Relaxed crystal structures

YPdPb (P-62m), relaxed in r2SCAN:
{"group": "P-62m", "cell": {"a": 7.734, "c": 3.938}, "sites": [["Y", "3f", 0.4008, 0, 0], ["Pd", "1a", 0, 0, 0], ["Pd", "2d", "1/3", "2/3", 0.5], ["Pb", "3g", 0.7346, 0, 0.5]]}

NaLaPb (Pnma), relaxed in r2SCAN:
{"group": "Pnma", "cell": {"a": 8.163, "b": 4.845, "c": 9.679}, "sites": [["La", "4c", 0.0465, 0.25, 0.6813], ["Na", "4c", 0.1338, 0.25, 0.0541], ["Pb", "4c", 0.7344, 0.25, 0.1284]]}

BaSrPb (Pnma), relaxed in r2SCAN:
{"group": "Pnma", "cell": {"a": 9.013, "b": 5.53, "c": 10.211}, "sites": [["Ba", "4c", 0.0224, 0.25, 0.6798], ["Sr", "4c", 0.1474, 0.25, 0.0756], ["Pb", "4c", 0.7636, 0.25, 0.1051]]}

CsPtPb (F-43m), relaxed in r2SCAN:
{"group": "F-43m", "cell": {"a": 12.38}, "sites": [["Cs", "16e", 0.3728, 0.3728, 0.3728], ["Pt", "16e", 0.0863, 0.0863, 0.0863], ["Pb", "16e", 0.8743, 0.8743, 0.8743]]}
